Relaxed structures: GaP0.375Sb0.625/GaAs on GaAs(001)

Each layer is strained to the substrate's lattice, and an alloy is one quasirandom cell.

A superlattice of the two layers (As24Ga48P11Sb13), relaxed in r2SCAN:
96
Lattice="7.9917 0 0 0 7.9917 0 0 0 35.024" pbc="T T T"
Ga 3.869 0.034 0.773
Ga 0.158 3.998 0.821
Ga 3.869 3.962 0.773
Ga 0.158 7.989 0.821
P 2.033 0.019 2.271
Sb 5.986 0.022 2.268
P 2.033 3.977 2.271
Sb 5.986 3.973 2.268
Ga 2.091 5.994 3.593
Ga 2.016 1.998 3.685
Ga 5.853 5.994 3.832
Ga 5.997 1.998 3.917
P 0.048 1.998 5.141
P 3.957 1.998 5.139
P 3.92 5.994 5.135
Sb 0.033 5.994 5.226
Ga 3.959 0 6.473
Ga 3.959 3.996 6.473
Ga 0.013 0.189 6.645
Ga 0.013 3.807 6.645
Sb 2.043 0.066 8.204
Sb 5.932 0.059 8.2
Sb 2.044 3.93 8.204
Sb 5.932 3.936 8.2
Ga 1.993 5.994 9.712
Ga 6.011 5.994 9.776
Ga 2.151 1.998 9.907
Ga 5.81 1.998 9.956
Sb 0.025 1.998 11.396
P 3.939 1.998 11.405
Sb 0.052 5.994 11.397
Sb 3.961 5.994 11.367
Ga 3.879 0.147 12.867
Ga 3.879 3.849 12.867
Ga 0.164 0.004 13.039
Ga 0.164 3.992 13.039
P 2.078 0.046 14.416
Sb 5.961 0.054 14.426
P 2.078 3.949 14.416
Sb 5.961 3.942 14.426
Ga 2.151 5.994 15.701
Ga 2.025 1.998 15.863
Ga 5.787 5.994 15.948
Ga 6.007 1.998 16.121
Sb 0.034 5.994 17.241
P 0.069 1.998 17.326
P 3.954 1.998 17.326
P 3.907 5.994 17.32
Ga 3.951 0.008 18.662
Ga 0.039 0.114 18.75
Ga 0.039 3.882 18.75
Ga 3.951 3.988 18.662
As 5.971 0.02 20.093
As 5.971 3.976 20.093
As 2.017 0.022 20.171
As 2.017 3.974 20.171
Ga 5.994 5.994 21.514
Ga 2.023 1.998 21.605
Ga 5.96 1.998 21.552
Ga 1.998 5.994 21.561
As 4.005 1.998 23.024
As 7.977 1.998 22.972
As 4.006 5.994 22.972
As 7.982 5.994 22.967
Ga 7.986 0 24.401
Ga 4 4.006 24.42
Ga 7.986 3.996 24.401
Ga 4 7.981 24.42
As 1.994 3.999 25.835
As 5.998 4 25.837
As 1.994 7.988 25.835
As 5.998 7.988 25.837
Ga 1.998 1.998 27.266
Ga 5.996 1.998 27.255
Ga 1.997 5.994 27.269
Ga 5.997 5.994 27.259
As 4.007 1.998 28.688
As 7.984 1.998 28.689
As 4.007 5.994 28.689
As 7.983 5.994 28.685
Ga 4.013 0 30.117
Ga 4.013 3.996 30.117
Ga 7.98 4 30.11
Ga 7.98 7.987 30.11
As 1.996 4.002 31.502
As 1.996 7.986 31.502
As 6.002 4.001 31.578
As 6.002 7.987 31.578
Ga 1.979 1.998 32.899
Ga 2.004 5.994 32.925
Ga 6.012 1.998 33.01
Ga 5.999 5.994 33.032
As 3.94 1.998 34.345
As 0.06 1.998 34.41
As 0.064 5.994 34.411
As 3.946 5.994 34.407
